Relaxed surfaces of Hf3PtN (Cmcm)

Miller indices refer to the conventional cell with roughly a = 3.3 Å, b = 11.3 Å, c = 8.8 Å. A slab's termination, or an adsorbate's site, needn't be the most stable one. Unless it was free, the lattice is the bulk crystal's, which may come from another functional.

A (041) slab (48 Hf, 16 N and 16 Pt atoms), relaxed in r2SCAN:
80
Lattice="3.3135 0 0 0 36.9399 0 0 0 25.7722" pbc="T T F"
N 0 36.554 7.763
Hf 1.657 4.311 8.051
Hf 0 22.756 8.115
Pt 1.657 7.135 8.173
Pt 0 25.502 8.248
Hf 1.657 0.657 8.387
Hf 1.657 16.301 8.783
Hf 0 34.82 8.818
Hf 0 9.196 8.922
Hf 0 19.218 8.87
Hf 1.657 12.034 8.998
N 1.657 14.239 9.027
Hf 1.657 27.562 8.958
Hf 0 30.423 8.955
N 0 32.586 8.993
Pt 0 2.809 9.378
Pt 1.657 21.229 9.472
Hf 0 6.038 10.001
Hf 1.657 24.415 10.11
N 1.657 10.11 10.176
N 0 28.517 10.184
Hf 0 14.192 10.428
Hf 1.657 32.58 10.351
Pt 1.657 35.659 10.702
Pt 0 17.221 10.769
Hf 1.657 8.24 11.445
Hf 0 11.014 11.422
Hf 1.657 29.451 11.409
Hf 0 0.856 11.505
Hf 1.657 3.7 11.522
Hf 0 26.67 11.488
N 1.657 5.985 11.593
Hf 0 22.117 11.702
N 0 24.418 11.689
Hf 1.657 19.304 11.752
Pt 0 31.486 12.247
Pt 1.657 13.035 12.267
Hf 0 34.512 12.613
Hf 1.657 16.039 12.706
N 1.657 1.748 12.763
N 0 20.188 13.009
Hf 0 5.898 13.066
Hf 1.657 24.364 13.159
Pt 0 8.901 13.506
Pt 1.657 27.391 13.525
Hf 0 2.632 14.02
N 1.657 34.459 14.083
Hf 1.657 36.759 14.07
N 0 15.951 14.18
Hf 1.657 10.923 14.35
Hf 0 13.697 14.327
Hf 0 18.237 14.25
Hf 1.657 21.081 14.267
Hf 1.657 32.207 14.284
Hf 0 29.426 14.363
Pt 1.657 4.715 15.003
Pt 0 23.218 15.07
Hf 1.657 7.744 15.344
Hf 0 26.297 15.422
N 0 11.827 15.596
N 1.657 30.359 15.589
Hf 0 34.462 15.662
Hf 1.657 15.899 15.771
Pt 0 0.708 16.301
Pt 1.657 19.128 16.394
N 0 7.697 16.745
Hf 0 9.903 16.774
Hf 1.657 12.74 16.85
N 1.657 26.29 16.78
Hf 1.657 28.454 16.817
Hf 0 31.315 16.814
Hf 1.657 2.719 16.902
Hf 0 5.635 16.989
Hf 1.657 24.057 16.954
Hf 0 21.28 17.385
Pt 1.657 33.375 17.524
Pt 0 14.801 17.599
Hf 0 17.626 17.722
Hf 1.657 36.121 17.658
N 1.657 22.322 18.009

A (112) slab (24 Hf, 8 N and 8 Pt atoms), relaxed in r2SCAN with the first 16 atoms held:
40
Lattice="5.8957 0 0 1.8622 10.8503 0 0 0 24.664" pbc="T T F"
Hf 4.397 3.575 10.588
Hf 4.018 6.823 10.67
Hf 6.843 5.558 10.776
Hf 6.463 8.806 10.858
Hf 5.912 0.913 11.341
Pt 1.794 3.01 11.37
N 4.965 5.259 12.011
N 5.896 10.684 12.011
Pt 2.239 7.507 12.653
Hf 4.018 9.604 12.682
Hf 3.466 1.711 13.165
Hf 3.086 4.959 13.247
Hf 5.912 3.694 13.352
Hf 5.532 6.942 13.434
Pt 0.863 1.146 13.946
Hf 6.843 9.9 13.917
Pt 2.305 0.508 7.618
Hf 4.01 2.515 7.663
Hf 5.286 5.494 8.119
Hf 4.965 8.69 8.161
Hf 1.875 7.369 8.289
Hf 7.46 10.646 8.397
Pt 2.737 4.848 8.613
Hf 0.988 2.797 8.78
N 4.987 1.716 9.405
N 5.93 7.134 9.467
Hf 3.109 0.634 10.119
Pt 3.205 9.381 10.07
N 3.99 3.35 14.605
N 4.971 8.782 14.644
Pt 1.284 5.724 15.213
Hf 3.101 7.681 15.398
Hf 4.367 10.75 15.749
Hf 2.14 3.169 15.794
Hf 4.925 1.775 15.904
Hf 4.715 5.063 15.981
Hf 5.933 8.007 16.43
Pt 1.833 9.964 16.376
N 3.053 1.61 16.708
N 4.359 6.875 16.829

A (152) slab (36 Hf, 12 N and 12 Pt atoms), relaxed in r2SCAN:
60
Lattice="10.0316 0 0 -4.5594 9.5526 0 0 0 24.4938" pbc="T T F"
Hf 2.51 2.413 7.742
Pt 1.583 5.127 7.82
Hf 5.104 0.536 7.904
N 4.635 2.669 7.931
Hf -0.764 6.83 7.987
Hf 5.177 7.913 7.97
N -2.753 7.482 8.143
Pt 7.674 0.135 8.352
Hf 4.201 4.771 8.471
Hf 6.794 2.999 8.567
Pt -0.994 4.481 9.138
Hf -2.381 9.287 9.239
Hf -0.359 1.564 9.285
Hf 2.362 7.179 9.526
N 4.598 6.685 9.625
N 1.838 1.896 9.709
Hf 6.799 6.056 9.717
Pt 0.143 8.699 10.034
Hf 1.557 4.046 10.2
Hf 4.056 2.175 10.263
Hf 6.909 0.764 10.899
Pt 6.148 3.725 10.995
Hf 4.909 8.479 11.018
Hf -0.357 6.347 11.266
N 9.114 1.117 11.4
N 1.857 5.935 11.393
Hf 4.026 5.399 11.47
Pt -2.454 8.037 11.745
Hf -1.243 3.316 11.796
Hf 1.284 1.443 11.852
Hf 4.186 0.065 12.642
Pt 3.364 3.024 12.749
Hf 2.154 7.745 12.697
Hf 6.916 5.662 13.024
N 6.387 0.392 13.093
N -0.947 5.126 13.101
Hf 1.267 4.714 13.228
Hf 6.033 2.582 13.476
Pt 4.794 7.336 13.499
Hf 8.593 0.744 13.595
Hf -3.146 8.886 14.231
Hf -0.646 7.016 14.294
Pt 0.767 2.363 14.46
Hf 4.143 5.005 14.777
N -0.927 9.166 14.785
N 6.344 4.376 14.868
Hf -1.451 3.883 14.968
Hf 1.269 9.497 15.209
Hf 3.292 1.774 15.255
Pt 1.904 6.581 15.356
Hf 4.148 8.062 15.927
Hf 6.742 6.291 16.022
Pt 7.828 1.374 16.141
N 3.664 3.579 16.351
Hf 5.765 3.148 16.524
Hf 1.674 4.231 16.507
Hf 0.366 0.972 16.589
N -3.725 8.392 16.563
Pt -0.672 5.934 16.673
Hf -1.599 8.648 16.752

A (010) slab (18 Hf, 6 N and 6 Pt atoms), relaxed in r2SCAN:
30
Lattice="3.3135 0 0 0 8.791 0 0 0 31.9963" pbc="T T F"
Pt 0 6.593 7.493
Hf 1.657 4.956 8.915
Hf 1.657 8.23 8.915
Hf 0 2.198 9.713
N 0 4.451 10.347
N 0 8.735 10.347
Hf 0 6.593 11.02
Hf 1.657 0.508 11.786
Hf 1.657 3.887 11.786
Pt 0 2.198 13.177
Pt 1.657 6.593 13.186
Hf 0 4.86 14.526
Hf 0 8.327 14.526
Hf 1.657 2.198 15.42
N 1.657 0 15.998
N 1.657 4.395 15.998
Hf 1.657 6.593 16.577
Hf 0 0.464 17.47
Hf 0 3.931 17.47
Pt 1.657 2.198 18.81
Pt 0 6.593 18.819
Hf 1.657 4.904 20.21
Hf 1.657 8.283 20.21
Hf 0 2.198 20.977
N 0 0.056 21.649
N 0 4.34 21.649
Hf 0 6.593 22.284
Hf 1.657 0.561 23.081
Hf 1.657 3.835 23.081
Pt 0 2.198 24.503
